Relaxed structures from a DFT study of interstitial Zn at the As core of the 90° Shockley partial in GaAs (F-43m)

They can include metastable forms and reference structures, such as a clean host or a free molecule. Learned potentials proposed many of the starting structures, and made any amorphous part.

The defect in the dipole's cell (As288Ga288Zn, charge +1, net moment 1 μB), relaxed in r2SCAN:
577
Lattice="19.6274 -19.6999 0.0151 21.968 19.6999 -0.0305 0 0 16.0337" pbc="T T T"
Ga 22.728 -15.995 0.009
As 15.684 -13.532 0.008
As 22.627 -13.538 0.008
Ga 18.01 -12.709 0.009
As 10.981 -10.252 0.018
As 17.97 -10.252 0.008
As 24.881 -10.233 0.003
Ga 20.291 -9.438 0.008
As 20.317 -6.982 0.01
As 27.203 -6.985 0.007
Ga 22.632 -6.164 0.01
Ga 29.509 -6.209 0.024
Ga 8.596 -6.114 0.016
Ga 15.703 -6.141 0.002
As 8.504 -3.659 0.016
As 15.825 -3.686 -0.002
As 22.737 -3.708 0.011
As 29.582 -3.744 0.047
Ga 3.814 -2.864 0.011
Ga 18.183 -2.872 0.006
Ga 25.046 -2.889 0.014
As 18.514 -0.427 0.006
As 25.313 -0.44 -0.003
Ga 1.114 0.416 0.017
Ga 20.828 0.421 -0.006
As 35.457 2.812 0.01
As 21.127 2.869 0.004
As 14.355 2.999 -0.006
Ga 16.636 3.748 0.004
Ga 23.45 3.713 0.005
Ga 37.776 3.714 -0.019
As 30.592 6.131 0.029
As 16.707 6.182 0.008
As 23.57 6.165 0.003
Ga 18.998 6.99 0.001
Ga 25.892 6.988 0.008
Ga 32.944 6.963 0.004
As 12.133 9.411 -0.012
As 19.022 9.435 0.002
As 25.942 9.444 0
Ga 14.43 10.198 0.025
Ga 21.316 10.265 -0.006
Ga 28.267 10.268 0.011
As 21.282 12.719 -0.013
As 28.246 12.729 -0.008
Ga 16.694 13.456 -0.011
Ga 23.584 13.544 -0.015
As 23.478 15.999 -0.027
Ga 18.864 16.792 -0.023
As 3.453 -0.415 0.075
Ga 7.908 0.398 0.058
As 14.41 12.638 0.064
Ga 31.892 -3.022 0.197
Ga 30.597 3.667 0.155
Ga 13.88 0.617 0.272
As 32.427 -0.628 0.68
Ga 11.637 0.609 1.306
As 34.716 -0.618 1.73
Ga 12.179 -6.049 1.943
As 12.239 -3.569 1.853
As 10.967 2.931 1.898
Ga 8.704 7.011 1.947
As 16.989 -16.818 2.008
Ga 19.296 -15.983 2.012
As 19.174 -13.532 2.011
As 26.046 -13.505 1.99
Ga 14.481 -12.74 2.014
Ga 21.482 -12.714 2.01
As 14.468 -10.261 2.008
As 21.441 -10.26 2.009
As 28.306 -10.257 1.992
Ga 30.616 -9.512 2.004
Ga 9.817 -9.385 2.029
Ga 16.805 -9.433 2.015
Ga 23.743 -9.435 2.011
As 30.609 -7.083 2.013
As 16.838 -6.967 2.022
As 23.767 -6.983 2.011
As 9.829 -6.897 2.014
Ga 19.174 -6.157 2.017
Ga 26.072 -6.179 2.01
As 5.028 -3.668 2.023
As 19.293 -3.697 2.025
As 26.157 -3.721 2.01
Ga 35.114 -3.037 1.999
Ga 21.625 -2.866 2.017
Ga 28.456 -2.928 2.03
Ga 14.68 -2.811 1.983
As 28.738 -0.468 1.952
As 21.9 -0.412 2.02
Ga 17.487 0.409 2.039
Ga 24.225 0.428 2.006
Ga 39.297 0.431 1.972
As 4.24 2.872 1.998
As 17.709 2.865 2.009
As 24.606 2.871 2.004
Ga 34.163 3.586 2.006
Ga 20.008 3.698 2.013
Ga 6.494 3.754 1.96
Ga 13.209 3.819 1.972
As 27.079 6.15 2.004
As 34.104 6.079 1.995
As 13.267 6.237 2.004
As 20.121 6.152 2.006
Ga 15.571 6.979 2.012
Ga 22.424 6.991 2.008
As 15.582 9.414 2.024
As 22.469 9.446 2.001
As 29.46 9.438 2.014
Ga 17.87 10.235 2.007
Ga 24.78 10.277 2.003
As 17.837 12.682 2.004
As 24.761 12.735 1.993
Ga 20.12 13.52 1.993
Ga 27.079 13.573 1.999
As 20.016 15.973 1.98
Ga 22.294 16.814 1.977
As 21.976 19.272 1.984
Ga 32.895 -6.309 2.108
Ga 7.348 -2.79 2.062
As 15.2 -0.401 2.064
Ga 4.652 0.424 2.063
Ga 26.961 3.693 2.075
Ga 29.428 6.957 2.053
As 32.864 -3.876 2.224
As 7.034 -0.338 2.203
As 31.714 2.756 2.153
Ga 31.003 0.379 2.405
As 11.75 -0.362 3.634
Ga 11.191 -2.75 3.914
As 38.09 -0.431 3.903
Ga 27.629 0.388 3.931
Ga 35.711 0.413 3.859
Ga 9.856 3.802 3.926
As 9.845 6.233 3.944
As 20.443 -16.824 4.015
Ga 22.736 -15.994 4.02
As 15.681 -13.541 4.012
As 22.621 -13.544 4.015
Ga 18.007 -12.716 4.013
Ga 24.912 -12.723 4.009
As 10.982 -10.258 4.024
As 17.974 -10.259 4.014
As 24.866 -10.276 4.012
Ga 27.161 -9.481 4.003
Ga 13.308 -9.384 4.005
Ga 20.294 -9.442 4.014
As 20.327 -6.985 4.015
As 27.157 -7.047 4.013
As 13.323 -6.898 3.983
Ga 29.466 -6.338 4.015
Ga 22.639 -6.158 4.014
Ga 15.68 -6.11 4.024
Ga 8.674 -5.998 4.026
As 29.457 -3.921 4.007
As 36.246 -3.77 4.02
As 22.753 -3.702 4.014
As 15.772 -3.645 4.035
As 8.7 -3.493 4.03
Ga 3.79 -2.876 4.016
Ga 18.151 -2.853 4.028
Ga 25.064 -2.881 4.012
As 3.451 -0.422 4.017
As 25.325 -0.426 3.999
Ga 1.138 0.422 3.994
As 28.149 2.815 4.043
As 14.28 2.869 3.961
As 21.141 2.871 4.015
As 35.423 2.856 3.985
As 7.573 2.998 3.99
Ga 16.574 3.679 4.007
Ga 23.467 3.714 4.017
Ga 37.762 3.703 3.972
As 16.678 6.133 4.013
As 23.586 6.171 4.008
Ga 12.135 7.016 4.006
Ga 18.974 6.959 4.009
Ga 25.912 6.996 4.011
Ga 32.941 6.953 4.008
As 12.128 9.443 4.013
As 19.01 9.41 4.006
As 25.967 9.462 4.001
Ga 14.438 10.188 4.035
Ga 21.305 10.25 4.005
Ga 28.297 10.309 4.01
As 21.275 12.704 3.997
As 28.306 12.79 3.997
Ga 16.691 13.478 4.012
Ga 23.574 13.533 3.995
As 23.463 15.986 3.983
Ga 18.86 16.815 3.972
As 18.491 -0.408 4.092
Ga 14.046 0.396 4.051
Ga 20.827 0.421 4.056
Ga 30.568 3.617 4.139
As 30.596 6.1 4.072
As 14.426 12.618 4.07
Ga 31.67 -3.049 4.221
Ga 8.071 0.61 4.289
As 31.146 -0.642 4.733
Ga 10.307 0.6 5.33
As 28.858 -0.624 5.78
As 34.795 -0.48 5.9
Ga 39.259 0.419 5.921
As 10.937 2.924 5.908
As 16.965 -16.825 6.008
Ga 19.279 -15.995 6.016
As 19.165 -13.54 6.02
As 26.045 -13.504 6.028
Ga 14.515 -12.696 6.015
Ga 21.474 -12.723 6.021
As 21.434 -10.267 6.02
As 28.309 -10.26 6.007
As 14.488 -10.231 6.004
Ga 30.609 -9.485 6.034
Ga 9.817 -9.386 6.027
Ga 16.822 -9.421 6.016
Ga 23.735 -9.445 6.014
As 30.603 -7.053 6.042
As 16.856 -6.964 6.012
As 23.756 -6.994 6.019
As 9.828 -6.899 6.027
Ga 19.189 -6.153 6.018
Ga 26.06 -6.204 6.019
Ga 12.176 -6.05 6.008
As 26.128 -3.756 6.021
As 5.003 -3.698 6.012
As 19.314 -3.698 6.017
As 12.226 -3.565 6.007
Ga 28.428 -3.029 5.995
Ga 21.648 -2.866 6.021
Ga 35.085 -2.947 6.002
Ga 7.309 -2.81 6.013
As 21.974 -0.418 6.032
Ga 24.291 0.435 6.021
As 4.236 2.877 6.012
As 17.688 2.862 6.019
As 24.612 2.881 6.019
Ga 13.227 3.713 5.974
Ga 20.003 3.69 6.015
Ga 26.962 3.704 6.009
Ga 34.239 3.695 6.025
Ga 6.5 3.756 6.019
As 20.116 6.147 6.014
As 13.253 6.163 5.995
As 27.073 6.162 6.016
As 34.159 6.156 6.005
Ga 8.709 7.001 5.966
Ga 15.551 6.951 6.017
Ga 22.423 6.981 6.011
Ga 29.414 6.983 6.043
As 15.576 9.391 6.032
As 22.466 9.436 6.008
As 29.455 9.456 6.019
Ga 17.867 10.217 6.009
Ga 24.779 10.26 6.005
As 17.844 12.663 6.002
As 24.753 12.717 5.997
Ga 20.119 13.527 5.997
Ga 27.067 13.55 5.995
As 20.016 15.985 5.979
Ga 22.296 16.826 5.984
As 21.982 19.285 5.96
Ga 32.901 -6.299 6.081
As 32.873 -3.863 6.145
Ga 14.636 -2.782 6.062
As 6.753 -0.402 6.095
Ga 4.475 0.415 6.054
Ga 17.302 0.419 6.086
As 31.913 2.822 6.139
As 14.914 -0.332 6.205
Ga 32.564 0.434 6.404
As 10.198 -0.388 7.638
Ga 10.815 -2.774 7.914
Ga 27.893 0.406 7.927
Ga 35.937 0.385 7.867
Ga 9.871 3.771 7.928
As 20.436 -16.825 8.022
Ga 22.728 -15.995 8.026
As 15.686 -13.529 8.021
As 22.626 -13.538 8.025
Ga 18.01 -12.707 8.026
Ga 24.909 -12.678 8.019
As 10.984 -10.245 8.034
As 17.974 -10.248 8.025
As 24.88 -10.235 8.02
Ga 13.319 -9.41 8.012
Ga 20.295 -9.433 8.025
Ga 27.184 -9.437 8.01
As 20.327 -6.975 8.028
As 27.203 -6.988 8.024
As 13.356 -6.94 7.99
Ga 22.644 -6.153 8.026
Ga 29.506 -6.202 8.042
Ga 8.596 -6.112 8.032
Ga 15.706 -6.138 8.019
As 36.244 -3.8 7.982
As 8.504 -3.658 8.034
As 15.83 -3.683 8.016
As 22.766 -3.692 8.028
As 29.563 -3.742 8.039
Ga 3.814 -2.864 8.028
Ga 18.188 -2.869 8.025
Ga 25.085 -2.868 8.024
As 18.522 -0.425 8.024
As 25.5 -0.423 7.957
As 38.233 -0.438 7.956
Ga 1.114 0.416 8.033
Ga 20.84 0.42 8.012
As 28.193 2.849 7.977
As 35.453 2.825 8.003
As 7.628 2.879 8
As 21.135 2.869 8.022
As 14.353 3 8.011
Ga 23.462 3.712 8.016
Ga 37.765 3.714 7.995
Ga 16.634 3.751 8.021
As 30.604 6.115 8.035
As 9.838 6.206 7.966
As 16.706 6.184 8.025
As 23.575 6.165 8.019
Ga 12.134 6.981 7.997
Ga 18.996 6.992 8.018
Ga 25.901 6.982 8.016
Ga 32.943 6.97 8.005
As 12.13 9.414 8.01
As 19.021 9.437 8.018
As 25.945 9.44 8.016
Ga 14.432 10.189 8.034
Ga 21.316 10.266 8.01
Ga 28.268 10.27 8.021
As 21.282 12.72 8.003
As 28.246 12.73 8.008
Ga 16.692 13.457 7.998
Ga 23.584 13.545 8.001
As 23.478 15.999 7.99
Ga 18.861 16.796 7.984
As 3.453 -0.414 8.092
Ga 7.908 0.399 8.075
Ga 30.59 3.635 8.081
As 14.413 12.625 8.064
Ga 31.878 -3.031 8.202
Ga 13.876 0.619 8.291
As 32.447 -0.638 8.664
Ga 11.635 0.611 9.325
As 34.725 -0.627 9.733
As 12.239 -3.567 9.87
As 10.965 2.932 9.915
As 16.992 -16.818 10.015
Ga 19.297 -15.982 10.027
As 19.176 -13.531 10.027
As 26.046 -13.504 10.008
Ga 14.485 -12.735 10.026
Ga 21.483 -12.712 10.027
As 14.472 -10.257 10.024
As 21.444 -10.257 10.027
As 28.305 -10.254 10.012
Ga 30.611 -9.502 10.026
Ga 9.819 -9.382 10.041
Ga 16.809 -9.429 10.031
Ga 23.747 -9.43 10.028
As 30.603 -7.07 10.037
As 16.843 -6.963 10.038
As 23.774 -6.977 10.029
As 9.83 -6.894 10.032
Ga 19.181 -6.152 10.033
Ga 26.08 -6.169 10.026
Ga 12.18 -6.047 9.959
As 5.027 -3.668 10.041
As 19.307 -3.692 10.04
As 26.18 -3.71 10.029
Ga 35.129 -3.045 10
Ga 21.643 -2.86 10.029
Ga 28.484 -2.914 10.044
Ga 14.681 -2.81 9.998
As 28.815 -0.455 9.998
As 21.958 -0.41 10.011
Ga 24.311 0.419 9.961
Ga 39.287 0.429 9.975
As 4.24 2.872 10.015
As 17.709 2.867 10.025
As 24.626 2.869 10.016
Ga 34.171 3.592 9.998
Ga 20.008 3.701 10.025
Ga 26.98 3.69 9.96
Ga 6.493 3.755 9.978
Ga 13.207 3.819 9.989
As 27.085 6.149 10.021
As 34.111 6.085 9.999
As 13.267 6.238 10.021
As 20.121 6.154 10.022
Ga 8.703 7.013 9.966
Ga 15.57 6.981 10.029
Ga 22.425 6.992 10.021
Ga 29.43 6.964 10.033
As 15.58 9.416 10.041
As 22.468 9.447 10.017
As 29.461 9.444 10.025
Ga 17.868 10.237 10.023
Ga 24.78 10.277 10.016
As 17.835 12.684 10.016
As 24.761 12.735 10.009
Ga 20.118 13.522 10.008
Ga 27.078 13.573 10.015
As 20.012 15.974 9.99
Ga 22.291 16.815 9.991
As 21.968 19.272 9.996
Ga 32.903 -6.338 10.108
Ga 7.347 -2.79 10.08
As 15.2 -0.4 10.079
Ga 4.652 0.424 10.081
Ga 17.486 0.411 10.051
As 31.729 2.77 10.113
As 32.894 -3.917 10.193
As 7.033 -0.338 10.22
Ga 31.106 0.385 10.406
As 11.75 -0.362 11.652
Ga 11.19 -2.75 11.931
As 38.097 -0.434 11.917
Ga 35.716 0.391 11.866
Ga 9.856 3.803 11.944
As 20.445 -16.823 12.03
Ga 22.737 -15.992 12.037
As 15.683 -13.543 12.026
As 22.624 -13.541 12.032
Ga 18.01 -12.716 12.03
Ga 24.915 -12.716 12.027
As 10.985 -10.254 12.04
As 17.976 -10.259 12.03
As 24.871 -10.268 12.029
Ga 27.166 -9.466 12.022
Ga 13.311 -9.382 12.019
Ga 20.296 -9.44 12.031
As 20.33 -6.984 12.032
As 27.166 -7.026 12.033
As 13.325 -6.897 12
Ga 29.469 -6.295 12.042
Ga 22.643 -6.155 12.031
Ga 15.682 -6.109 12.039
Ga 8.674 -5.999 12.042
As 29.509 -3.865 12.033
As 36.248 -3.775 12.032
As 22.762 -3.7 12.032
As 15.774 -3.644 12.049
As 8.7 -3.493 12.047
Ga 3.788 -2.876 12.033
Ga 18.154 -2.851 12.038
Ga 25.076 -2.881 12.028
As 3.447 -0.422 12.032
As 25.32 -0.428 12.005
Ga 1.133 0.422 12.007
Ga 20.845 0.42 12.041
Ga 27.626 0.359 11.961
As 35.438 2.839 11.971
As 14.28 2.869 11.976
As 21.142 2.871 12.024
As 7.573 2.999 12.007
Ga 16.574 3.682 12.022
Ga 23.468 3.71 12.019
Ga 37.78 3.702 11.984
As 16.677 6.136 12.031
As 9.845 6.234 11.962
As 23.585 6.168 12.02
Ga 12.134 7.017 12.023
Ga 18.974 6.961 12.025
Ga 25.908 6.999 12.018
Ga 32.957 6.96 12.008
As 12.128 9.445 12.029
As 19.009 9.412 12.023
As 25.965 9.464 12.016
Ga 21.303 10.251 12.021
Ga 28.295 10.308 12.022
As 21.272 12.706 12.013
As 28.306 12.789 12.014
Ga 16.692 13.474 12.027
Ga 23.572 13.533 12.01
As 23.46 15.986 11.999
Ga 18.862 16.811 11.987
As 18.504 -0.408 12.095
Ga 14.046 0.395 12.067
As 28.13 2.833 12.058
Ga 30.603 3.693 12.059
As 30.595 6.148 12.081
Ga 14.439 10.189 12.054
As 14.426 12.617 12.088
Ga 31.77 -3.064 12.187
Ga 8.071 0.61 12.306
As 31.367 -0.69 12.595
Ga 10.307 0.6 13.347
As 28.834 -0.506 13.917
As 34.866 -0.493 13.944
Ga 39.261 0.415 13.939
As 10.938 2.923 13.925
As 16.968 -16.828 14.027
Ga 19.283 -15.994 14.034
As 19.168 -13.539 14.037
As 26.046 -13.502 14.044
Ga 14.519 -12.705 14.031
Ga 21.478 -12.718 14.037
As 21.439 -10.262 14.038
As 28.31 -10.256 14.023
As 14.483 -10.238 14.021
Ga 30.611 -9.48 14.048
Ga 9.818 -9.388 14.045
Ga 16.819 -9.427 14.032
Ga 23.743 -9.433 14.031
As 16.851 -6.968 14.028
As 23.767 -6.979 14.038
As 9.828 -6.9 14.044
Ga 19.185 -6.157 14.033
Ga 26.074 -6.174 14.039
Ga 12.176 -6.051 14.024
As 5.002 -3.699 14.029
As 19.306 -3.702 14.03
As 26.162 -3.712 14.048
As 12.227 -3.566 14.023
Ga 28.49 -3.007 14.045
Ga 35.105 -2.965 14.029
Ga 21.639 -2.871 14.032
Ga 7.308 -2.81 14.03
As 21.947 -0.421 14.037
Ga 24.254 0.43 14.022
As 4.236 2.878 14.029
As 17.688 2.862 14.032
As 24.589 2.876 14.035
Ga 13.228 3.712 13.99
Ga 20.002 3.687 14.026
Ga 26.918 3.732 14.034
Ga 34.362 3.698 14.026
Ga 6.5 3.757 14.036
As 20.116 6.145 14.029
As 34.148 6.147 14.021
As 13.254 6.162 14.01
As 27.062 6.18 14.034
Ga 8.71 7.004 13.983
Ga 15.551 6.955 14.036
Ga 22.422 6.98 14.025
As 22.465 9.436 14.023
As 29.453 9.46 14.037
Ga 17.867 10.218 14.027
Ga 24.777 10.261 14.021
As 17.841 12.664 14.022
As 24.751 12.717 14.013
Ga 20.118 13.526 14.015
Ga 27.066 13.549 14.011
As 20.013 15.984 13.999
Ga 22.294 16.825 14.001
As 21.984 19.285 13.977
As 30.608 -7.046 14.057
Ga 32.908 -6.297 14.106
Ga 14.637 -2.782 14.076
As 6.752 -0.402 14.111
Ga 4.473 0.415 14.069
Ga 17.31 0.418 14.093
Zn 29.611 1.806 14.062
Ga 29.403 6.99 14.066
As 15.575 9.396 14.055
As 32.887 -3.864 14.171
As 14.92 -0.332 14.218
As 31.908 2.804 14.18
Ga 32.626 0.367 14.394
As 10.198 -0.388 15.655
Ga 10.815 -2.774 15.93
Ga 35.968 0.377 15.915
Ga 9.872 3.771 15.944
As 20.436 -16.826 16.041
Ga 24.909 -12.678 16.035
Ga 13.318 -9.415 16.031
Ga 27.184 -9.436 16.026
As 13.354 -6.944 16.007
As 36.244 -3.802 16.021
As 38.258 -0.441 15.987
Ga 27.645 0.343 15.978
As 28.137 2.83 16.013
As 7.629 2.879 16.016
As 9.84 6.205 15.981
Ga 12.137 6.979 16.011
